Relaxed surfaces of InFeO3 (Pna21)

Miller indices refer to the conventional cell with roughly a = 5.3 Å, b = 9.1 Å, c = 9.8 Å. A slab's termination, or an adsorbate's site, needn't be the most stable one. Unless it was free, the lattice is the bulk crystal's, which may come from another functional.

A (011) slab (16 Fe, 16 In and 48 O atoms), relaxed in r2SCAN with the first 34 atoms held:
80
Lattice="5.4211 0 0 0 13.4087 0 0 0 27.2512" pbc="T T F"
O 4.491 4.262 11.292
O 3.64 10.967 11.292
O 5.348 1.297 11.669
In 0.862 3.268 11.719
O 2.784 8.002 11.669
In 1.849 9.972 11.719
Fe 3.589 1.007 12.159
Fe 4.543 7.711 12.159
O 1.924 5.227 12.269
O 0.786 11.932 12.269
O 2.699 2.566 12.771
O 0.012 9.27 12.771
Fe 3.602 4.448 12.923
Fe 4.53 11.152 12.923
O 4.635 6.268 13.4
O 3.497 12.973 13.4
O 0.206 3.685 13.852
O 2.504 10.389 13.852
Fe 0.891 5.553 14.123
Fe 1.82 12.257 14.123
O 0.93 0.459 14.442
O 1.781 7.163 14.442
In 1.786 2.359 14.746
In 0.924 9.063 14.746
O 2.917 4.564 14.807
O 5.215 11.269 14.807
In 3.572 6.656 15.398
In 4.559 13.36 15.398
O 3.631 1.774 15.506
O 4.501 8.479 15.506
O 5.409 5.55 16.011
O 2.722 12.254 16.011
In 4.497 3.564 16.055
In 3.635 10.269 16.055
O 2.245 4.23 7.331
O 0.465 10.934 7.331
O 1.857 0.871 7.554
O 0.853 7.575 7.554
Fe 1.439 5.795 7.823
Fe 1.271 12.499 7.823
In 1.044 2.709 8.027
In 1.666 9.413 8.027
O 5.118 5.252 8.34
O 3.013 11.956 8.34
O 4.505 2.346 8.482
O 3.626 9.05 8.482
In 3.62 0.533 8.792
In 4.511 7.237 8.792
In 3.633 4.107 9.333
In 4.498 10.811 9.333
O 2.656 6.155 9.364
O 0.054 12.859 9.363
O 1.851 3.15 9.897
O 0.859 9.854 9.897
O 2.649 0.424 10.673
O 0.061 7.128 10.673
Fe 1.803 6.595 11.001
Fe 0.908 13.299 11
O 0.843 2.643 16.51
O 1.868 9.347 16.51
O 2.731 6.587 17.417
O 5.401 13.292 17.417
Fe 0.975 6.026 17.626
Fe 1.735 12.731 17.626
O 3.451 3.61 17.912
O 4.681 10.314 17.911
In 1.658 2.592 18.369
In 1.052 9.297 18.369
O 2.652 0.722 18.486
O 0.058 7.427 18.486
O 0.766 4.553 18.712
O 1.945 11.257 18.712
Fe 4.462 0.426 19.003
Fe 3.669 7.13 19.003
Fe 4.544 3.979 19.367
Fe 3.588 10.684 19.367
O 5.243 2.121 19.494
O 2.888 8.824 19.494
O 3.828 5.544 19.974
O 4.304 12.249 19.975

A (100) slab (16 Fe, 16 In and 48 O atoms), relaxed in r2SCAN with the first 34 atoms held:
80
Lattice="9.0831 0 0 0 9.8636 0 0 0 25.3287" pbc="T T F"
O 3.039 1.892 10.74
Fe 5.997 7.84 10.845
In 0.23 7.893 10.815
Fe 3.104 9.854 10.832
O 6.086 1.693 10.874
O 0.13 1.94 10.884
In 3.16 5.68 10.878
In 7.702 0.748 11.74
O 1.545 6.625 11.744
O 4.671 6.871 11.735
Fe 1.455 2.908 11.773
In 4.771 2.961 11.803
Fe 7.645 4.922 11.786
O 7.581 6.824 11.878
O 2.92 4.099 12.458
O 2.94 9.308 12.591
O 0.069 4.19 12.676
O 6.143 4.376 12.738
O 9.015 9.121 12.653
O 6.163 9.031 12.871
O 1.502 1.892 13.45
In 4.312 7.893 13.526
Fe 1.438 9.854 13.543
O 7.539 1.693 13.585
O 4.412 1.94 13.594
In 1.381 5.68 13.589
Fe 7.628 7.84 13.555
O 8.953 6.871 14.445
In 5.923 0.748 14.451
Fe 3.086 2.908 14.484
In 8.853 2.961 14.513
Fe 5.979 4.922 14.497
O 2.997 6.625 14.454
O 6.044 6.824 14.589
O 2.975 8.831 7.175
O 0.284 9.537 7.491
O 6.22 9.365 7.73
Fe 1.914 0.492 7.958
O 1.31 2.291 8.079
In 1.616 7.554 8.053
O 3.743 1.554 8.18
O 6.802 3.019 8.3
In 4.605 8.034 8.251
Fe 7.91 8.774 8.286
In 5.677 1.253 8.847
O 8.867 7.145 8.768
O 3.18 6.528 8.866
Fe 2.903 2.97 9.136
Fe 6.12 4.732 9.09
In 8.813 3.061 9.15
O 5.989 6.663 9.162
O 1.738 9.213 9.729
O 4.503 4.111 9.895
O 1.641 4.07 10.036
O 7.722 4.655 10.021
O 4.701 9.171 10.086
O 7.576 9.061 10.202
O 1.507 4.13 15.127
O 4.382 4.239 15.243
O 7.442 9.002 15.293
O 1.361 9.587 15.308
O 4.58 9.043 15.434
O 7.345 4.282 15.6
O 3.094 1.731 16.167
Fe 6.18 7.902 16.192
In 0.27 7.993 16.179
Fe 2.963 9.664 16.238
O 5.903 1.597 16.462
In 3.406 6.184 16.482
O 0.216 2.214 16.561
Fe 1.173 3.842 17.043
O 2.281 7.951 17.029
In 4.478 3.102 17.078
O 5.34 6.486 17.148
O 7.773 7.223 17.249
In 7.467 2.622 17.275
Fe 7.169 5.423 17.371
O 2.863 4.433 17.599
O 8.799 4.605 17.838
O 6.109 3.899 18.153

A (112) slab (32 Fe, 32 In and 96 O atoms), relaxed in r2SCAN with the first 68 atoms held:
160
Lattice="10.5779 0 0 -5.0212 13.5635 0 0 0 28.3222" pbc="T T F"
O 4.968 0.274 11.444
In 4.309 2.357 11.408
O 10.375 0.225 11.495
O 2.446 7.042 11.459
O 7.852 6.993 11.51
In 6.655 5.122 11.703
Fe 6.082 11.837 11.697
In 1.76 4.96 11.874
Fe 8.625 0.764 11.993
Fe 4.195 7.569 11.968
O 1.656 9.882 11.999
O 0.534 3.288 12.158
O -3.666 9.932 12.235
O 6.045 3.197 12.254
In 1.392 1.385 12.438
O -0.165 6.053 12.374
In 0.851 8.049 12.563
O -2.887 12.591 12.632
O 4.998 6.083 12.747
O 2.562 12.951 12.655
In 3.261 10.888 12.779
Fe -1.061 3.934 12.884
In -1.633 10.726 12.95
O 3.223 2.015 13.148
O -0.98 8.795 13.15
Fe 0.784 13.316 13.065
O 8.617 2.223 13.216
O 4.204 8.875 13.354
O 7.909 4.912 13.583
In -2.066 7.078 13.592
O 5.186 11.45 13.841
O 0.024 11.824 13.849
O 2.459 4.956 13.94
Fe 6.727 2.911 13.969
Fe 6.093 9.666 13.997
O 0.587 0.928 14.3
O 5.908 1.166 14.336
Fe 4.237 5.386 14.281
O 6.776 7.971 14.382
O 1.709 7.879 14.478
O -0.333 3.846 14.844
O -2.831 10.642 14.83
In -3.491 12.725 14.794
O 5.074 3.798 14.895
O 2.575 10.594 14.881
In 3.876 1.927 15.088
Fe 3.304 8.642 15.082
In 9.56 1.765 15.259
Fe 1.417 4.374 15.353
O -1.122 6.686 15.384
Fe 0.826 11.132 15.378
O 8.333 0.093 15.543
O 3.267 0.002 15.64
O 4.134 6.737 15.62
O 7.634 2.858 15.76
In 4.17 11.753 15.823
In 8.651 4.854 15.948
O 4.912 9.396 16.017
O -0.216 9.755 16.041
O 2.219 2.887 16.132
In 0.482 7.693 16.164
Fe 6.739 0.739 16.269
In 6.166 7.531 16.335
Fe -1.994 10.12 16.45
O 6.819 5.6 16.535
O -4.576 12.383 16.533
O 0.818 12.592 16.602
O 1.425 5.68 16.74
O -2.932 10.963 7.076
O 5.506 6.007 7.39
O 2.163 0.216 7.776
Fe -1.639 11.928 7.792
O 4.913 9.662 7.958
O 2.725 3.214 8.098
O 8.102 3.484 8.078
In 7.251 5.297 8.203
O -0.492 10.366 8.281
In 4.76 7.704 8.355
Fe 6.436 10.792 8.38
O 5.072 12.25 8.366
Fe 3.294 1.41 8.598
O 3.12 6.461 8.647
O -1.791 6.588 8.72
In -1.408 8.607 8.66
In 4.181 4.614 8.792
O -0.72 13.122 8.953
In 3.642 10.916 9.141
In 0.547 0.255 9.221
O 2.344 9.15 9.233
O 4.977 2.126 9.293
O 0.025 2.334 9.257
Fe 1.384 3.604 9.348
O -3.269 9.229 9.297
O 1.932 12.043 9.475
In 6.194 0.385 9.643
Fe 8.809 2.898 9.616
Fe 1.817 7.37 9.622
O 5.92 5.024 9.815
O 0.789 5.34 9.822
O -3.463 12.019 10.05
In 0.765 10.38 10.103
O 0.012 7.977 10.184
O 7.942 1.368 10.339
O 2.45 1.103 10.439
Fe -0.986 6.107 10.517
O 5.187 7.941 10.485
O 3.074 3.947 10.621
Fe -1.7 12.799 10.665
O 8.733 4.379 10.873
Fe 6.882 8.549 10.955
O -0.94 11.138 11.042
O 4.49 11.029 11.08
O 5.148 1.717 16.993
In 5.739 3.912 16.984
O 2.396 8.312 17.128
O -0.368 1.826 17.304
O -2.736 8.628 17.265
Fe -1.124 13.312 17.382
Fe 3.286 6.443 17.456
Fe 1.422 2.221 17.638
O 3.979 4.693 17.724
O 3.426 11.371 17.726
O -1.913 11.55 17.713
O -1.037 4.762 17.805
O 2.398 0.705 18.213
O 4.973 7.448 18.211
In 4.264 9.509 18.248
O 7.467 0.602 18.403
O -0.178 7.498 18.417
In -3.987 12.381 18.493
Fe 0.535 5.499 18.618
In 1.719 12.061 18.565
Fe 9.267 1.202 18.834
Fe -1.983 7.925 18.838
O 6.562 3.474 18.872
O 1.494 3.501 19.053
O 5.952 10.496 19.069
O -0.08 13.165 19.111
In 5.671 1.621 19.191
O 2.217 6.275 19.167
In 1.509 8.501 19.205
O 0.52 10.498 19.257
In 8.277 4.514 19.443
O 7.577 6.519 19.509
O 0.034 0.233 19.613
Fe -1.19 11.198 19.559
In 3.471 4.307 19.725
O 3.127 9.344 19.943
Fe 5.705 6.881 19.952
O -1.98 9.503 19.955
O 9.127 2.636 20.061
O 3.973 2.263 20.186
O -2.555 12.316 20.329
In 2.336 0.875 20.419
O -0.296 5.043 20.354
Fe 6.811 9.811 20.519
Fe 0.26 3.303 20.588
O 4.838 5.484 20.642
O 6.022 8.34 20.993
O 1.302 2.224 21.544

A (001) slab (16 Fe, 16 In and 48 O atoms, net moment 1.9 μB), relaxed in r2SCAN with the first 40 atoms held:
80
Lattice="5.4211 0 0 0 9.0831 0 0 0 33.3099" pbc="T T F"
In 1.786 5.923 12.102
In 4.497 7.702 12.102
O 3.631 6.086 13.047
O 0.92 7.539 13.047
O 0.786 1.502 13.246
O 3.497 3.039 13.246
O 3.64 0.13 13.293
O 0.93 4.412 13.293
Fe 4.53 1.455 14.262
Fe 1.82 3.086 14.262
In 4.559 4.771 14.315
In 1.849 8.853 14.315
O 0.012 0.069 15.543
O 2.504 1.622 15.453
O 5.215 2.92 15.453
O 2.722 4.473 15.543
O 0.073 6.143 15.73
O 2.784 7.482 15.73
Fe 1.832 5.979 16.276
Fe 4.543 7.645 16.276
In 0.924 1.381 17.034
In 3.635 3.16 17.034
O 4.501 1.545 17.979
O 1.79 2.997 17.979
O 4.491 4.671 18.225
O 1.924 6.044 18.178
O 4.635 7.581 18.178
O 1.781 8.953 18.225
In 3.572 0.23 19.246
In 0.862 4.312 19.246
Fe 3.602 5.997 19.194
Fe 0.891 7.628 19.194
O 0.206 6.163 20.384
O 2.917 7.462 20.384
O 2.699 4.61 20.475
O 5.409 9.015 20.475
O 2.637 1.602 20.662
O 5.348 2.94 20.662
Fe 0.878 1.438 21.208
Fe 3.589 3.104 21.208
In 3.413 3.363 7.135
O 1.459 3.158 7.843
O 4.052 1.491 7.922
In 0.612 1.363 8.058
O 1.688 8.821 8.282
O 4.34 4.657 8.416
O 1.762 6.053 8.417
O 4.443 7.517 8.422
Fe 3.437 6.102 9.219
Fe 0.706 7.42 9.18
In 3.422 0.075 9.412
In 0.755 4.425 9.409
O 5.335 0.016 10.529
O 2.593 4.539 10.625
O 0.153 6.171 10.641
O 2.523 1.608 10.68
O 5.264 2.882 10.663
O 2.877 7.441 10.651
Fe 3.517 3.077 11.314
Fe 0.806 1.439 11.366
In 1.854 5.971 21.908
In 4.552 7.699 21.946
O 0.659 1.395 23.022
O 3.403 3.135 23.071
O 3.626 6.171 23.065
O 0.912 7.426 23.117
O 1.058 4.62 23.353
O 3.7 8.97 23.389
In 1.73 9.07 24.248
Fe 1.83 3.163 24.32
In 4.483 4.629 24.251
Fe 4.52 1.488 24.361
O 0.139 2.947 25.036
Fe 1.657 6.047 25
Fe 4.347 7.694 25.04
O 2.665 1.769 25.054
O 5.333 0.117 25.419
O 2.659 4.537 25.376
O 5.306 6.17 25.502
O 2.577 7.557 25.542
